Relaxed structures from a DFT study of the intrinsic stacking fault on (111) in a random zinc-blende Al0.25In0.75As alloy

They can include metastable forms and reference structures, such as a clean host or a free molecule. Learned potentials proposed many of the starting structures, and made any amorphous part.

The alloy (18 Al, 72 As and 54 In atoms), relaxed in r2SCAN:
144
Lattice="12.7204 -7.3441 0 0 14.6882 0 0 -2.448 20.7947" pbc="T T T"
In 8.534 4.862 0.342
In 6.342 1.208 0.44
In 10.692 1.287 0.4
In 0.043 4.901 0.403
In 4.219 4.87 0.411
Al 2.113 8.616 0.387
Al 0.063 12.218 0.409
In 10.618 -6.122 0.467
In 8.46 -2.444 0.505
Al 2.091 1.16 0.476
In 6.315 8.578 0.481
In 4.125 12.241 0.456
As 2.183 8.612 2.866
As 0.129 12.281 2.91
As 12.704 -2.449 3.019
As 2.085 1.073 2.961
As 10.639 1.247 3.028
As 4.26 4.857 3.034
As 8.505 4.86 2.971
As 10.449 -6.023 3.1
As 8.35 -2.496 3.149
As 4.222 -2.325 3.104
As 6.362 1.056 3.083
As 6.451 8.65 3.117
In 10.649 6.129 3.825
In 12.715 -4.929 3.874
Al 8.439 -4.843 3.949
Al 2.125 -1.252 3.854
Al 6.324 -1.278 3.911
In 10.555 -1.226 3.916
In 4.207 2.36 3.88
In 8.46 2.411 3.905
In 6.397 6.129 3.896
In 2.121 6.163 3.852
In 0.077 9.814 3.904
In 4.258 9.857 3.94
As 8.383 -4.8 6.434
As 2.105 -1.393 6.357
As 6.362 -1.357 6.393
As 12.718 -4.909 6.497
As 10.709 -1.12 6.542
As 4.177 2.417 6.506
As 8.465 2.443 6.526
As 6.331 6.114 6.52
As 10.605 6.092 6.453
As 2.021 6.216 6.49
As 0.156 9.712 6.565
As 4.246 9.901 6.595
Al 6.348 -3.662 7.301
In 0.042 -0.052 7.328
In 4.224 -0.089 7.313
In 10.667 3.62 7.349
In 8.482 7.389 7.326
Al 2.147 10.995 7.32
In 10.594 -3.623 7.36
In 8.449 -0.039 7.361
In 6.309 3.649 7.432
In 2.082 3.743 7.408
Al 0.023 7.352 7.361
In 4.201 7.378 7.396
As 6.406 -3.671 9.784
As 12.694 -0.14 9.841
As 2.142 10.99 9.795
As 10.735 -3.561 9.999
As 0.06 0.021 9.955
As 4.331 0.067 9.959
As 8.338 0.075 9.994
As 10.588 3.65 9.969
As 4.239 7.183 10.023
As 8.524 7.349 9.956
As 6.19 3.613 10.078
As 2.094 3.834 10.055
In 10.65 -6.057 10.847
In 4.269 -2.449 10.757
In 8.499 -2.421 10.838
Al 6.329 1.244 10.814
In 10.603 1.161 10.806
In 2.172 1.311 10.843
In 8.413 4.86 10.836
In 2.077 8.51 10.761
In 6.347 8.565 10.775
In 0.034 12.224 10.803
Al 0.027 4.942 10.874
Al 4.183 4.863 10.881
As 6.418 1.193 13.287
As 4.224 -2.455 13.404
As 10.738 1.13 13.447
As 4.105 4.83 13.37
As 0.007 4.936 13.419
As 1.955 8.5 13.407
As 6.292 8.563 13.412
As 0.017 12.277 13.434
As 10.611 -5.95 13.484
As 8.606 -2.502 13.484
As 2.131 1.38 13.483
As 8.477 4.885 13.469
Al 2.065 3.724 14.243
In 6.383 -3.661 14.31
Al 10.677 -3.605 14.262
In 4.27 0.041 14.278
In 8.537 0 14.338
In 0.009 0.064 14.313
In 6.295 3.634 14.284
In 10.638 3.621 14.315
Al 0 7.3 14.306
In 4.134 7.316 14.282
In 8.477 7.392 14.282
In 2.103 10.96 14.336
As 10.636 -3.619 16.748
As 2.1 3.665 16.734
As 12.708 0.139 16.819
As 6.377 -3.64 16.934
As 0.018 -0.057 16.94
As 4.396 0.05 16.921
As 6.31 3.544 16.936
As 8.442 7.325 16.906
As 4.078 7.393 16.935
As 8.528 0.167 17.001
As 10.615 3.554 16.956
As 2.139 10.876 16.976
In 10.593 -6.082 17.727
In 8.529 -2.378 17.742
In 8.459 4.834 17.745
In 0.035 4.978 17.699
In 4.224 -2.431 17.802
In 2.171 1.213 17.754
Al 6.406 1.219 17.771
Al 10.659 1.236 17.754
In 4.19 4.891 17.763
Al 2.047 8.541 17.779
In 6.292 8.567 17.775
In 0.017 12.162 17.857
As 6.367 1.214 20.239
As 10.772 1.31 20.246
As 0.143 4.946 20.344
As 2.003 8.496 20.292
As 10.596 -6.097 20.354
As 4.113 -2.397 20.425
As 8.531 -2.429 20.374
As 2.118 1.044 20.402
As 4.111 4.944 20.405
As 8.462 4.913 20.364
As 6.301 8.6 20.396
As 0.093 12.155 20.503

The alloy (18 Al, 72 As and 54 In atoms), relaxed in r2SCAN:
144
Lattice="12.7204 -7.3441 0 0 14.6882 0 2.1201 1.224 20.7955" pbc="T T T"
In 8.526 4.864 0.335
In 12.761 -2.44 0.412
In 6.341 1.203 0.439
In 10.688 1.28 0.396
In 4.215 4.866 0.411
Al 2.107 8.615 0.383
Al 0.062 12.227 0.408
In 8.465 -2.445 0.513
Al 2.091 1.156 0.476
In 6.316 8.582 0.474
In 10.629 8.564 0.474
In 4.133 12.242 0.45
As 12.846 4.943 2.907
As 2.175 8.606 2.861
As 12.698 -2.452 3.03
As 2.082 1.069 2.961
As 10.633 1.238 3.026
As 4.253 4.852 3.035
As 8.497 4.859 2.965
As 6.36 1.051 3.082
As 6.451 8.648 3.11
As 10.452 8.664 3.106
As 4.225 12.363 3.098
As 8.355 -2.496 3.156
In 10.64 6.127 3.822
Al 2.127 13.434 3.85
In 12.716 -4.931 3.888
Al 6.326 -1.281 3.915
In 10.557 -1.226 3.941
In 4.206 2.356 3.881
In 8.458 2.411 3.902
In 12.791 2.471 3.887
In 6.389 6.128 3.891
In 2.116 6.16 3.858
Al 8.439 9.844 3.948
In 4.254 9.855 3.921
As 6.373 -1.355 6.397
As 10.596 6.1 6.45
As 8.383 9.895 6.431
As 2.109 13.298 6.352
As 12.726 -4.903 6.513
As 4.183 2.415 6.507
As 12.877 2.378 6.544
As 8.471 2.453 6.523
As 6.32 6.119 6.515
As 2.018 6.219 6.498
As 10.716 -1.114 6.572
As 4.243 9.909 6.57
In 4.231 -0.094 7.31
In 10.676 3.629 7.343
In 12.761 7.287 7.318
In 8.466 7.397 7.317
Al 2.146 10.993 7.304
Al 6.34 11.022 7.293
In 10.593 -3.626 7.376
In 8.451 -0.023 7.376
Al 12.754 0.033 7.374
In 2.097 3.745 7.423
In 6.311 3.653 7.43
In 4.194 7.397 7.387
As 2.137 10.976 9.778
As 6.377 10.996 9.776
As 12.719 -0.092 9.859
As 12.779 7.343 9.944
As 8.502 7.357 9.944
As 10.724 -3.572 10.018
As 4.337 0.051 9.955
As 8.336 0.095 10.011
As 10.605 3.659 9.962
As 4.232 7.21 10.011
As 6.194 3.618 10.077
As 2.116 3.834 10.073
In 8.459 -2.424 10.794
Al 12.752 -2.376 10.816
In 10.607 1.184 10.828
In 2.171 1.29 10.816
Al 6.31 1.251 10.832
In 8.428 4.866 10.805
In 12.776 4.865 10.823
In 6.338 8.56 10.818
In 10.646 8.597 10.835
In 4.244 12.222 10.755
Al 4.209 4.904 10.874
In 2.106 8.538 10.851
As 12.725 -2.263 13.314
As 6.334 1.223 13.314
As 8.399 -2.487 13.425
As 2.13 1.266 13.446
As 8.545 4.865 13.429
As 4.247 5.052 13.356
As 4.091 12.145 13.403
As 10.74 1.165 13.476
As 12.873 4.803 13.461
As 6.228 8.511 13.468
As 2.12 8.596 13.539
As 10.606 8.552 13.467
In 10.629 -3.616 14.242
In 2.115 3.767 14.249
In 4.232 -0.061 14.299
In 8.491 0.008 14.253
Al 12.782 0.033 14.264
In 6.35 3.699 14.267
In 8.43 7.325 14.334
In 12.759 7.293 14.33
Al 4.186 7.363 14.256
Al 2.129 10.978 14.337
In 6.25 10.991 14.349
In 10.686 3.655 14.37
As 12.745 0.028 16.748
As 4.226 7.313 16.745
As 2.113 11.155 16.843
As 10.574 -3.684 16.875
As 4.261 -0.142 16.948
As 8.484 0.039 16.89
As 2.131 3.628 16.89
As 6.497 3.718 16.912
As 10.659 3.827 17.027
As 8.444 7.224 16.976
As 12.736 7.222 16.968
As 6.2 11.069 16.985
In 12.717 -2.422 17.738
In 10.638 1.275 17.737
In 2.15 8.634 17.685
In 8.43 -2.434 17.762
In 2.144 1.159 17.826
In 6.339 1.239 17.794
In 4.277 4.87 17.766
Al 8.522 4.882 17.764
Al 12.783 4.907 17.775
In 10.593 8.524 17.754
In 6.309 8.555 17.778
Al 4.166 12.224 17.795
As 8.481 4.88 20.234
As 12.891 4.982 20.261
As 2.26 8.616 20.334
As 4.122 12.175 20.302
As 8.432 -2.411 20.387
As 12.72 -2.43 20.362
As 10.647 1.235 20.369
As 6.234 1.275 20.419
As 4.23 4.713 20.411
As 6.229 8.615 20.416
As 10.589 8.594 20.371
As 2.218 1.144 20.48

The alloy (18 Al, 72 As and 54 In atoms), relaxed in r2SCAN:
144
Lattice="12.7204 -7.3441 0 0 14.6882 0 -2.1201 1.224 20.7962" pbc="T T T"
In 8.527 4.863 0.336
In 6.333 1.207 0.434
In 10.694 1.285 0.393
In 0.039 4.904 0.41
In 4.22 4.869 0.415
Al 2.111 8.611 0.384
Al 0.059 12.223 0.405
In 10.621 -6.119 0.469
In 8.467 -2.444 0.51
Al 2.093 1.153 0.476
In 6.312 8.581 0.483
In 4.127 12.249 0.453
As 2.185 8.604 2.864
As 0.132 12.284 2.906
As 2.088 1.067 2.963
As 10.644 1.238 3.021
As -0.015 4.891 3.027
As 4.257 4.853 3.039
As 8.503 4.859 2.964
As 10.452 -6.023 3.101
As 4.227 -2.326 3.101
As 6.36 1.05 3.076
As 6.452 8.647 3.119
As 8.356 -2.499 3.154
In 10.647 6.127 3.816
Al 6.328 -1.28 3.914
In 10.559 -1.229 3.928
In -0.003 2.412 3.881
In 4.21 2.356 3.882
In 8.462 2.406 3.881
In 6.394 6.125 3.895
In 2.119 6.161 3.866
In 0.08 9.813 3.89
In 4.257 9.857 3.936
Al 2.131 13.434 3.856
Al 8.44 -4.846 3.951
As 8.379 -4.803 6.435
As 6.369 -1.354 6.398
As 10.6 6.093 6.443
As 2.115 13.301 6.36
As -0.005 2.44 6.507
As 4.18 2.42 6.508
As 8.466 2.445 6.497
As 6.319 6.113 6.518
As 2.011 6.223 6.508
As 0.158 9.721 6.548
As 10.71 -1.119 6.555
As 4.241 9.912 6.591
Al 6.347 -3.662 7.303
In 4.236 -0.083 7.324
In 10.666 3.616 7.321
In 8.471 7.382 7.317
Al 2.141 11.001 7.323
In 0.041 14.631 7.313
In 10.584 -3.626 7.373
In 8.454 -0.023 7.361
In 6.32 3.644 7.426
In 2.087 3.743 7.415
Al 0.014 7.375 7.373
In 4.196 7.392 7.395
As 6.402 -3.678 9.786
As 2.129 10.99 9.802
As 0.065 -0.001 9.937
As 10.587 3.636 9.936
As -0.042 7.244 9.857
As 8.519 7.331 9.944
As 10.722 -3.572 10.015
As 4.353 0.072 9.975
As 8.35 0.1 9.993
As 4.243 7.199 10.021
As 6.22 3.602 10.071
As 2.112 3.831 10.063
In 4.26 -2.452 10.746
In 10.652 -6.089 10.82
In 8.482 -2.396 10.821
In 2.168 1.293 10.828
In 8.441 4.848 10.84
Al 4.226 4.869 10.841
Al 0.029 4.963 10.816
In 2.083 8.516 10.792
In 6.362 8.559 10.791
In 0.007 12.209 10.808
Al 6.349 1.248 10.859
In 10.589 1.191 10.884
As 4.303 4.87 13.307
As 0.002 5.07 13.316
As 10.611 -6.08 13.449
As 6.494 1.177 13.354
As 1.972 8.509 13.449
As 6.36 8.57 13.432
As -0.142 12.152 13.443
As 4.171 12.206 13.389
As 8.473 -2.288 13.464
As 2.105 1.234 13.46
As 8.618 4.812 13.476
As 10.607 1.239 13.563
In 6.353 -3.631 14.291
In 10.625 -3.586 14.27
In 4.292 0.005 14.258
Al 8.519 0.054 14.258
Al 10.604 3.633 14.336
In 2.119 3.749 14.257
In 6.418 3.652 14.331
In 4.189 7.317 14.28
In 8.503 7.308 14.326
Al -0.053 7.358 14.27
In 2.03 10.99 14.338
In -0.022 14.627 14.341
As 8.488 0.049 16.744
As 10.588 3.813 16.842
As -0.016 7.31 16.756
As 10.625 -3.716 16.907
As 4.263 0.027 16.895
As 2.261 3.736 16.904
As 4.202 7.218 16.933
As 6.321 10.995 16.912
As 6.404 3.825 16.996
As 8.491 7.23 16.964
As 1.963 11.067 16.978
As 0.014 14.546 16.981
In 8.477 -2.413 17.719
In 10.625 1.292 17.682
In 2.11 1.245 17.768
In 6.393 1.287 17.755
In 0.045 4.872 17.785
Al 4.281 4.89 17.758
Al 8.531 4.907 17.758
In 6.339 8.509 17.759
In 10.616 8.505 17.844
In 2.076 8.551 17.768
Al -0.074 12.217 17.798
In 4.181 12.25 17.785
As 4.242 4.884 20.229
As 8.646 4.984 20.248
As 8.479 -2.425 20.349
As -1.978 8.615 20.332
As -0.119 12.17 20.305
As 4.185 -2.409 20.404
As 6.406 1.243 20.382
As 1.992 1.276 20.401
As -0.006 4.713 20.424
As 1.992 8.613 20.409
As 6.341 8.59 20.374
As -2.029 15.832 20.494

The alloy (18 Al, 72 As and 54 In atoms), relaxed in r2SCAN:
144
Lattice="12.7204 -7.3441 0 0 14.6882 0 2.1201 1.224 20.7973" pbc="T T T"
In 12.749 -2.447 0.43
In 6.336 1.207 0.432
In 10.676 1.274 0.404
In 4.204 4.866 0.401
In 8.519 4.857 0.353
Al 2.112 8.615 0.397
Al 0.061 12.215 0.4
In 8.476 -2.436 0.497
Al 2.084 1.152 0.472
In 6.335 8.6 0.474
In 10.631 8.566 0.46
In 4.152 12.246 0.459
As 12.848 4.938 2.901
As 2.178 8.608 2.876
As 12.698 -2.457 3.044
As 2.081 1.067 2.959
As 10.628 1.241 3.035
As 4.249 4.855 3.027
As 8.494 4.86 2.979
As 8.359 -2.493 3.141
As 6.36 1.055 3.076
As 6.457 8.657 3.111
As 10.457 8.665 3.094
As 4.233 12.362 3.104
In 10.645 6.126 3.814
Al 2.128 13.43 3.845
In 12.717 -4.938 3.893
Al 6.334 -1.277 3.909
In 10.555 -1.227 3.941
In 4.204 2.36 3.873
In 8.451 2.412 3.911
In 12.789 2.471 3.897
In 6.382 6.133 3.888
In 2.116 6.16 3.866
Al 8.448 9.849 3.94
In 4.259 9.857 3.936
As 2.108 13.292 6.347
As 6.375 -1.352 6.389
As 10.594 6.087 6.44
As 8.388 9.894 6.422
As 12.718 -4.915 6.518
As 4.172 2.424 6.498
As 8.454 2.452 6.531
As 6.31 6.12 6.513
As 2.012 6.217 6.508
As 10.707 -1.12 6.57
As 12.871 2.374 6.557
As 4.247 9.911 6.589
In 4.231 -0.085 7.287
In 10.663 3.62 7.349
In 12.756 7.273 7.315
In 8.469 7.392 7.296
Al 2.143 10.993 7.315
Al 6.356 11.03 7.291
In 10.592 -3.629 7.384
In 8.45 -0.024 7.38
Al 12.741 0.024 7.377
In 2.083 3.742 7.428
In 6.296 3.658 7.439
In 4.19 7.395 7.4
As 2.141 10.986 9.793
As 6.42 11.021 9.773
As 12.699 -0.11 9.86
As 4.348 0.074 9.928
As 12.778 7.328 9.939
As 8.512 7.355 9.92
As 10.732 -3.579 10.028
As 8.348 0.1 10.014
As 10.588 3.651 9.969
As 4.231 7.216 10.028
As 6.181 3.63 10.091
As 2.103 3.826 10.081
In 4.274 12.248 10.705
In 8.498 -2.402 10.831
Al 12.748 -2.387 10.845
In 2.17 1.275 10.799
Al 6.324 1.258 10.821
In 8.415 4.878 10.802
In 12.756 4.856 10.823
In 2.081 8.529 10.82
In 6.355 8.573 10.774
In 10.65 8.589 10.827
In 10.609 1.181 10.855
Al 4.184 4.903 10.882
As 6.354 1.238 13.291
As 4.259 12.225 13.334
As 12.721 -2.291 13.354
As 2.099 1.181 13.416
As 8.468 4.901 13.421
As 4.089 5.006 13.357
As 6.357 8.604 13.405
As 8.615 -2.348 13.469
As 10.721 1.173 13.511
As 12.743 4.709 13.456
As 1.995 8.527 13.485
As 10.635 8.528 13.451
In 4.219 2.494 14.209
Al 2.063 6.163 14.236
In 12.738 -4.807 14.252
In 6.362 -1.211 14.293
Al 10.666 -1.186 14.25
In 8.504 2.422 14.273
Al 12.725 2.402 14.328
In 6.314 6.125 14.306
In 4.188 9.79 14.286
In 8.51 9.828 14.285
In 2.125 13.393 14.331
In 10.644 6.042 14.357
As 10.583 -1.194 16.73
As 2.156 6.157 16.734
As 4.212 2.428 16.836
As 12.735 2.58 16.819
As 12.746 -4.913 16.89
As 6.198 -1.269 16.945
As 8.446 2.544 16.92
As 8.494 9.778 16.907
As 4.268 9.928 16.92
As 10.641 5.955 17.012
As 6.481 6.068 16.957
As 2.116 13.324 16.984
In 8.451 -2.419 17.727
In 12.725 -2.408 17.698
In 10.617 1.267 17.702
In 2.135 8.622 17.719
In 2.135 1.155 17.815
In 6.326 1.233 17.788
In 4.252 4.872 17.762
Al 8.515 4.87 17.755
Al 12.761 4.874 17.771
In 10.618 8.504 17.754
In 6.35 8.576 17.805
Al 4.19 12.228 17.813
As 8.476 4.884 20.236
As 12.721 -2.429 20.336
As 10.638 1.242 20.347
As 12.877 4.973 20.266
As 4.143 12.176 20.323
As 8.446 -2.397 20.364
As 6.229 1.274 20.42
As 4.21 4.709 20.412
As 2.255 8.609 20.371
As 6.245 8.628 20.443
As 10.594 8.582 20.378
As 2.215 1.132 20.476

The alloy (18 Al, 72 As and 54 In atoms), relaxed in r2SCAN:
144
Lattice="12.7204 -7.3441 0 0 14.6882 0 -2.1201 1.224 20.7953" pbc="T T T"
In 6.312 1.227 0.441
In 10.685 1.288 0.404
In 0.043 4.899 0.425
In 4.202 4.878 0.401
In 8.499 4.862 0.354
Al 2.12 8.61 0.394
Al 0.063 12.214 0.4
In 10.628 -6.125 0.469
In 8.474 -2.442 0.508
Al 2.093 1.156 0.464
In 6.314 8.581 0.471
In 4.138 12.245 0.455
As 2.188 8.607 2.873
As 0.132 12.28 2.901
As 2.083 1.069 2.953
As 10.636 1.243 3.035
As -0.019 4.889 3.04
As 4.247 4.858 3.026
As 8.489 4.857 2.979
As 10.453 -6.027 3.102
As 4.228 -2.323 3.102
As 6.351 1.061 3.083
As 6.45 8.651 3.109
As 8.356 -2.495 3.15
In 10.646 6.12 3.812
Al 2.128 13.434 3.847
Al 8.441 -4.842 3.943
Al 6.329 -1.275 3.911
In 10.556 -1.226 3.936
In -0.003 2.407 3.886
In 4.198 2.364 3.88
In 8.454 2.407 3.907
In 6.38 6.132 3.891
In 2.117 6.162 3.869
In 0.079 9.814 3.897
In 4.262 9.861 3.94
As 8.388 -4.794 6.425
As 6.378 -1.352 6.394
As 10.604 6.085 6.439
As 2.114 13.293 6.351
As 0.004 2.43 6.511
As 4.174 2.423 6.505
As 8.458 2.448 6.527
As 6.313 6.119 6.513
As 2.019 6.218 6.51
As 10.71 -1.117 6.566
As 0.159 9.719 6.558
As 4.253 9.912 6.594
Al 6.358 -3.657 7.304
In 4.234 -0.087 7.299
In 10.666 3.617 7.343
In 8.474 7.388 7.287
Al 2.15 10.994 7.321
In 0.044 14.62 7.316
In 10.598 -3.628 7.373
In 8.452 -0.025 7.385
In 2.084 3.743 7.428
In 6.301 3.657 7.434
Al 0.024 7.368 7.373
In 4.196 7.397 7.404
As 6.414 -3.667 9.791
As 2.142 10.981 9.8
As 0.066 -0.011 9.94
As 4.346 0.07 9.942
As -0.03 7.234 9.855
As 8.508 7.35 9.908
As 10.737 -3.579 10.017
As 8.338 0.098 10.021
As 10.58 3.645 9.963
As 4.232 7.217 10.032
As 6.177 3.634 10.083
As 2.1 3.828 10.079
In 4.267 -2.443 10.737
In 10.645 -6.102 10.8
In 8.508 -2.409 10.83
In 2.177 1.283 10.814
Al 6.318 1.27 10.826
In 8.411 4.876 10.798
Al 0.029 4.962 10.844
In 2.073 8.517 10.819
In 6.361 8.568 10.783
In 0.028 12.198 10.805
In 10.601 1.177 10.856
Al 4.181 4.903 10.877
As 6.356 1.268 13.297
As 2.118 1.198 13.434
As 8.467 4.903 13.417
As 4.092 5.003 13.351
As 0.011 5.059 13.354
As 10.634 8.522 13.419
As 6.374 8.59 13.416
As 0.01 12.045 13.432
As 4.253 12.224 13.373
As 8.645 -2.361 13.468
As 10.72 1.165 13.512
As 1.986 8.502 13.484
In 6.396 -1.195 14.237
In 0.002 2.539 14.214
In 8.529 -4.871 14.301
Al 10.686 -1.188 14.272
In 8.519 2.433 14.284
In 4.229 2.516 14.268
In 10.643 6.049 14.339
Al 2.076 6.141 14.263
In 6.31 6.107 14.32
Al 0.003 9.741 14.309
In 4.183 9.757 14.263
In 2.086 13.401 14.322
As 10.651 -1.191 16.763
As -0.044 2.439 16.841
As 2.244 6.063 16.778
As 0.031 9.925 16.789
As 6.325 -1.175 16.87
As 4.22 2.564 16.915
As 8.491 2.574 16.936
As 4.248 9.779 16.889
As 8.499 9.756 16.928
As 6.386 5.959 16.979
As 10.595 5.978 16.989
As 1.958 13.413 16.968
In 8.494 -2.417 17.716
In 10.652 1.282 17.718
In 0.048 4.886 17.743
Al 4.255 4.895 17.717
In 2.093 8.553 17.728
In 2.086 1.246 17.76
In 6.359 1.292 17.779
Al 8.51 4.892 17.781
In 6.356 8.494 17.758
In 10.618 8.492 17.835
Al -0.053 12.204 17.788
In 4.189 12.251 17.769
As 4.219 4.898 20.206
As 8.625 4.994 20.274
As -0.104 12.162 20.304
As 4.197 -2.408 20.396
As 8.488 -2.43 20.353
As 1.989 1.271 20.401
As 6.385 1.256 20.407
As -0.014 4.714 20.395
As -1.975 8.614 20.369
As 1.992 8.62 20.382
As 6.345 8.586 20.38
As -2.022 15.822 20.489

The alloy (18 Al, 72 As and 54 In atoms), relaxed in r2SCAN:
144
Lattice="12.7204 -7.3441 0 0 14.6882 0 0 -2.448 20.7931" pbc="T T T"
In 8.527 4.861 0.346
In 6.334 1.213 0.449
In 10.682 1.303 0.409
In 0.041 4.904 0.421
In 4.209 4.881 0.403
Al 2.113 8.63 0.399
Al 0.062 12.204 0.387
In 4.127 12.235 0.449
In 10.626 -6.148 0.471
In 8.47 -2.434 0.502
Al 2.09 1.142 0.476
In 6.319 8.584 0.48
As 2.186 8.615 2.877
As 0.129 12.275 2.893
As 12.704 -2.453 3.038
As 2.079 1.062 2.961
As 10.633 1.248 3.038
As 4.254 4.86 3.029
As 8.503 4.857 2.974
As 10.455 -6.035 3.103
As 8.354 -2.495 3.146
As 4.223 -2.329 3.098
As 6.355 1.056 3.088
As 6.454 8.649 3.115
Al 2.124 -1.261 3.848
In 10.652 6.119 3.824
In 12.715 -4.936 3.888
Al 8.445 -4.845 3.942
Al 6.326 -1.28 3.907
In 10.554 -1.226 3.928
In 4.198 2.363 3.876
In 8.452 2.412 3.913
In 6.392 6.128 3.892
In 2.12 6.165 3.862
In 0.075 9.816 3.903
In 4.264 9.859 3.944
As 8.389 -4.797 6.426
As 2.108 -1.393 6.35
As 6.37 -1.349 6.388
As 12.718 -4.916 6.515
As 4.17 2.425 6.503
As 8.454 2.455 6.531
As 6.319 6.122 6.515
As 10.602 6.092 6.451
As 2.017 6.224 6.502
As 10.707 -1.114 6.557
As 0.155 9.723 6.562
As 4.253 9.912 6.597
Al 6.36 -3.654 7.295
In 0.043 -0.069 7.335
In 4.228 -0.086 7.299
In 10.663 3.622 7.346
In 8.474 7.389 7.313
Al 2.15 10.999 7.319
In 10.594 -3.622 7.372
In 8.448 -0.024 7.372
In 2.078 3.748 7.419
In 6.295 3.661 7.439
Al 0.021 7.369 7.366
In 4.197 7.392 7.402
As 6.429 -3.664 9.776
As 12.693 -0.117 9.845
As 2.15 10.988 9.795
As 4.34 0.061 9.943
As 8.51 7.339 9.941
As 10.733 -3.577 10.015
As 0.065 -0.026 9.963
As 8.338 0.096 10.007
As 10.58 3.644 9.965
As 4.234 7.204 10.029
As 6.172 3.628 10.088
As 2.09 3.829 10.07
In 4.287 -2.454 10.737
In 10.651 -6.093 10.814
In 8.51 -2.4 10.837
In 10.603 1.173 10.835
In 2.175 1.291 10.81
Al 6.316 1.261 10.812
In 8.409 4.855 10.827
Al 0.021 4.96 10.848
In 2.078 8.523 10.786
In 6.352 8.579 10.77
In 0.032 12.175 10.828
Al 4.168 4.89 10.886
As 6.357 1.254 13.279
As 10.64 -6.136 13.435
As 4.284 -2.482 13.374
As 12.718 -2.281 13.362
As 2.119 1.219 13.43
As 4.065 4.984 13.362
As 1.986 8.52 13.44
As 6.348 8.627 13.398
As 8.641 -2.339 13.478
As 10.721 1.163 13.484
As 8.46 4.867 13.452
As 0.016 12.015 13.461
In 2.114 -1.283 14.246
In 6.289 6.136 14.239
Al 2.055 6.179 14.233
In 8.51 -4.852 14.284
In 6.396 -1.183 14.279
Al 10.68 -1.167 14.288
In 8.516 2.374 14.31
In 4.252 2.491 14.292
In 0.02 2.554 14.265
In 10.647 6.06 14.295
Al 0.001 9.692 14.334
In 4.152 9.754 14.315
As 2.148 6.255 16.735
As 10.627 -1.093 16.791
As 12.711 2.307 16.841
As 8.445 -4.854 16.906
As 2.079 -1.245 16.867
As 6.326 -1.106 16.925
As 4.385 2.41 16.944
As 0.043 2.511 16.906
As 6.365 6.111 16.87
As 10.626 6.084 16.925
As 8.513 2.276 16.973
As 4.072 9.744 16.96
In 8.502 -2.36 17.734
Al 10.652 1.211 17.713
In 8.477 4.817 17.736
In 0.044 5.008 17.731
Al 2.047 8.536 17.732
In 10.604 -6.1 17.756
In 4.206 -2.436 17.787
In 2.17 1.204 17.782
Al 6.402 1.212 17.764
In 4.209 4.928 17.757
In 6.298 8.575 17.769
In 0.014 12.133 17.815
As 6.358 1.217 20.241
As 10.759 1.315 20.221
As 2.007 8.493 20.264
As 10.604 -6.117 20.384
As 4.118 -2.403 20.42
As 8.524 -2.411 20.373
As 2.108 1.031 20.427
As 8.46 4.91 20.363
As 0.141 4.96 20.378
As 4.107 4.964 20.404
As 6.313 8.608 20.395
As 0.099 12.134 20.473
